Relaxed crystal structures

Mo2SnB2 (I-4m2), relaxed in r2SCAN:
{"group": "I-4m2", "cell": {"a": 3.118, "c": 27.398}, "sites": [["Mo", "4f", 0, 0.5, 0.0315], ["B", "4f", 0, 0.5, 0.9405], ["B", "4e", 0, 0, 0.4043], ["Mo", "4e", 0, 0, 0.1206], ["Sn", "4e", 0, 0, 0.3027]]}

Mo2InB2 (I-4m2), relaxed in r2SCAN:
{"group": "I-4m2", "cell": {"a": 3.087, "c": 27.734}, "sites": [["Mo", "4f", 0, 0.5, 0.0312], ["B", "4f", 0, 0.5, 0.9407], ["B", "4e", 0, 0, 0.4049], ["Mo", "4e", 0, 0, 0.1199], ["In", "4e", 0, 0, 0.3023]]}

TaMoSb (P4/nmm), relaxed in r2SCAN:
{"group": "P4/nmm", "origin": 2, "cell": {"a": 3.33, "c": 11.157}, "sites": [["Mo", "2c", 0.25, 0.25, 0.0706], ["Ta", "2c", 0.25, 0.25, 0.8018], ["Sb", "2c", 0.25, 0.25, 0.3556]]}

TaMoSn (P4/nmm), relaxed in r2SCAN:
{"group": "P4/nmm", "origin": 2, "cell": {"a": 3.375, "c": 9.852}, "sites": [["Mo", "2c", 0.25, 0.25, 0.077], ["Ta", "2c", 0.25, 0.25, 0.7733], ["Sn", "2c", 0.25, 0.25, 0.3914]]}

Mo2GeB2 (I-4m2), relaxed in r2SCAN:
{"group": "I-4m2", "cell": {"a": 3.165, "c": 22.459}, "sites": [["Mo", "4f", 0, 0.5, 0.0403], ["B", "4f", 0, 0.5, 0.9294], ["B", "4e", 0, 0, 0.3878], ["Mo", "4e", 0, 0, 0.1516], ["Ge", "4e", 0, 0, 0.285]]}

TaMoAu (C2/m), relaxed in r2SCAN:
{"group": "C2/m", "cell": {"a": 4.546, "b": 3.297, "c": 13.608, "beta": 94.37}, "sites": [["Mo", "4i", 0.2682, 0, 0.0798], ["Ta", "4i", 0.8052, 0, 0.2421], ["Au", "4i", 0.2954, 0, 0.4099]]}

Mo2CdB2 (I-4m2), relaxed in r2SCAN:
{"group": "I-4m2", "cell": {"a": 3.095, "c": 25.995}, "sites": [["Mo", "4f", 0, 0.5, 0.0333], ["B", "4f", 0, 0.5, 0.9368], ["B", "4e", 0, 0, 0.3986], ["Mo", "4e", 0, 0, 0.1272], ["Cd", "4e", 0, 0, 0.2928]]}

Mo4ZnSnB4 (C222), relaxed in r2SCAN:
{"group": "C222", "cell": {"a": 27.252, "b": 4.362, "c": 4.348}, "sites": [["Mo", "8l", 0.0319, 0.2504, 0.25], ["B", "8l", 0.9397, 0.2514, 0.2494], ["Mo", "4e", 0.1221, 0, 0], ["Mo", "4f", 0.3769, 0, 0.5], ["B", "4e", 0.4028, 0, 0], ["B", "4f", 0.0962, 0, 0.5], ["Sn", "4e", 0.2983, 0, 0], ["Zn", "4f", 0.1845, 0, 0.5]]}

Mo4ZnSnB4 (I-42m), relaxed in r2SCAN:
{"group": "I-42m", "cell": {"a": 4.363, "c": 26.357}, "sites": [["Mo", "8h", 0, 0.5, 0.1264], ["Mo", "8i", 0.2495, 0.2495, 0.0329], ["Zn", "4e", 0, 0, 0.1953], ["Sn", "4e", 0, 0, 0.2965], ["B", "4e", 0, 0, 0.1005], ["B", "4e", 0, 0, 0.4005], ["B", "8i", 0.2498, 0.2498, 0.9378]]}

Mo4CdPbB4 (I-42m), relaxed in r2SCAN:
{"group": "I-42m", "cell": {"a": 4.387, "c": 27.787}, "sites": [["Mo", "8h", 0, 0.5, 0.1193], ["Mo", "8i", 0.2496, 0.2496, 0.0311], ["Cd", "4e", 0, 0, 0.1933], ["Pb", "4e", 0, 0, 0.3004], ["B", "4e", 0, 0, 0.0944], ["B", "4e", 0, 0, 0.4057], ["B", "8i", 0.2504, 0.2504, 0.9411]]}

Mo4CdSnB4 (I-42m), relaxed in r2SCAN:
{"group": "I-42m", "cell": {"a": 4.381, "c": 27.274}, "sites": [["Mo", "8h", 0, 0.5, 0.1218], ["Mo", "8i", 0.2492, 0.2492, 0.0317], ["Cd", "4e", 0, 0, 0.1997], ["Sn", "4e", 0, 0, 0.304], ["B", "4e", 0, 0, 0.0965], ["B", "4e", 0, 0, 0.4041], ["B", "8i", 0.2501, 0.2501, 0.94]]}

Mo4AgB4Sb (I-42m), relaxed in r2SCAN:
{"group": "I-42m", "cell": {"a": 4.364, "c": 27.126}, "sites": [["Mo", "8h", 0, 0.5, 0.123], ["Mo", "8i", 0.2487, 0.2487, 0.032], ["Ag", "4e", 0, 0, 0.1993], ["Sb", "4e", 0, 0, 0.3034], ["B", "4e", 0, 0, 0.0975], ["B", "4e", 0, 0, 0.4042], ["B", "8i", 0.2497, 0.2497, 0.9394]]}

Mo4AgB4Sb (I-42m), relaxed in PBEsol:
{"group": "I-42m", "cell": {"a": 4.343, "c": 26.839}, "sites": [["Mo", "8h", 0, 0.5, 0.1238], ["Mo", "8i", 0.2488, 0.2488, 0.0322], ["Ag", "4e", 0, 0, 0.1986], ["Sb", "4e", 0, 0, 0.3019], ["B", "4e", 0, 0, 0.0981], ["B", "4e", 0, 0, 0.4034], ["B", "8i", 0.2497, 0.2497, 0.9392]]}

Mo4AgB4Sb (C2221), relaxed in r2SCAN:
{"group": "C222_1", "cell": {"a": 4.372, "b": 55.183, "c": 4.37}, "sites": [["Mo", "4b", 0, 0.0165, 0.25], ["Mo", "4b", 0, 0.4836, 0.25], ["Mo", "8c", 0.7498, 0.0611, 0], ["Mo", "8c", 0.2488, 0.0932, -0.0016], ["Mo", "4b", 0, 0.1376, 0.25], ["Mo", "4b", 0, 0.3623, 0.25], ["B", "4b", 0, 0.9707, 0.25], ["B", "4b", 0, 0.5293, 0.25], ["B", "8c", 0.25, 0.0479, 0], ["B", "8c", 0.7503, 0.1069, -0.0003], ["B", "4b", 0, 0.8748, 0.25], ["B", "4b", 0, 0.6243, 0.25], ["Ag", "4b", 0, 0.8252, 0.25], ["Ag", "4b", 0, 0.7241, 0.25], ["Sb", "4b", 0, 0.6737, 0.25], ["Sb", "4b", 0, 0.7735, 0.25]]}

Mo4AgB4Sb (P2221), relaxed in r2SCAN:
{"group": "P222_1", "cell": {"a": 4.389, "b": 26.808, "c": 4.394}, "sites": [["Mo", "2c", 0, 0.0338, 0.25], ["Mo", "2c", 0, 0.2825, 0.25], ["Mo", "2d", 0.5, 0.7174, 0.25], ["Mo", "2d", 0.5, 0.9662, 0.25], ["Mo", "4e", 0.2489, 0.1913, 0.5015], ["Mo", "4e", 0.2501, 0.1253, 0.0002], ["Ag", "2c", 0, 0.6434, 0.25], ["Ag", "2d", 0.5, 0.4635, 0.25], ["B", "2c", 0, 0.7434, 0.25], ["B", "2c", 0, 0.9399, 0.25], ["B", "2d", 0.5, 0.0601, 0.25], ["B", "2d", 0.5, 0.2551, 0.25], ["B", "4e", 0.2501, 0.0983, 0.5], ["B", "4e", 0.2497, 0.2193, 0.9997], ["Sb", "2c", 0, 0.5383, 0.25], ["Sb", "2d", 0.5, 0.3572, 0.25]]}
